Relaxed point defects in Sr3As2Cd2Se2 (R-3m)

Each is one defect in a periodic cell, named by the atoms that it adds and removes. Nearby atoms may have rearranged, and its site needn't be the most stable one. Unless it was free, the lattice is the bulk crystal's, which may come from another functional.

One Se vacancy (As14Cd14Se13Sr21), relaxed in r2SCAN+rVV10:
62
Lattice="11.0953 -3.8435 0 -19.9716 -3.8435 0 11.0953 -8.9683 -14.5947" pbc="T T T"
Sr -4.439 -12.812 -14.593
Sr 4.439 -12.812 -14.593
Se -6.658 -11.53 -12.799
Se -2.215 -11.528 -12.809
Se 2.215 -11.528 -12.808
Se 6.665 -11.532 -12.805
Se 11.094 -11.537 -12.809
Se 15.526 -11.534 -12.805
Se 19.971 -11.523 -12.806
Sr 4.438 -10.25 -11.011
Sr 13.313 -10.25 -11.008
Sr -8.877 -10.249 -11.008
Sr -4.437 -10.248 -11.009
Sr 0 -10.25 -11.009
Sr 8.878 -10.248 -11.009
Sr 17.751 -10.25 -11.01
As 6.655 -8.968 -9.15
As -0.002 -12.811 -9.148
As -6.658 -8.967 -9.148
As -2.22 -8.967 -9.148
As 2.22 -8.969 -9.146
As 11.094 -8.968 -9.145
As 15.533 -8.968 -9.149
Cd -2.22 -11.53 -8.265
Cd 2.218 -11.533 -8.262
Cd -4.438 -7.686 -8.263
Cd 0 -7.688 -8.26
Cd 4.436 -7.687 -8.262
Cd 8.872 -7.687 -8.262
Cd 13.314 -7.685 -8.262
Cd -11.092 -8.971 -6.32
Cd -6.65 -8.967 -6.317
Cd -2.215 -8.966 -6.319
Cd 2.219 -8.973 -6.318
Cd 6.654 -8.965 -6.319
Cd 0.002 -5.125 -6.314
Cd 4.438 -5.124 -6.321
As -13.313 -7.688 -5.441
As -8.874 -7.695 -5.434
As -4.43 -7.684 -5.436
As 0.003 -7.685 -5.431
As 4.432 -7.685 -5.435
As 8.879 -7.69 -5.434
As 2.218 -3.844 -5.433
Sr -15.533 -6.405 -3.581
Sr -11.094 -6.405 -3.58
Sr -6.656 -6.406 -3.582
Sr -2.217 -6.404 -3.58
Sr 2.218 -6.405 -3.58
Sr 6.658 -6.407 -3.581
Sr 11.095 -6.409 -3.579
Se -17.755 -5.129 -1.79
Se -13.313 -5.12 -1.79
Se -8.876 -5.122 -1.79
Se -4.435 -5.126 -1.79
Se 4.435 -5.125 -1.791
Se 8.878 -5.128 -1.789
Sr -11.095 -3.843 -0.003
Sr -2.22 -3.844 -0.003
Sr 2.219 -3.844 -0.003
Sr 6.657 -3.843 0.001
Sr -0.001 0 0.001
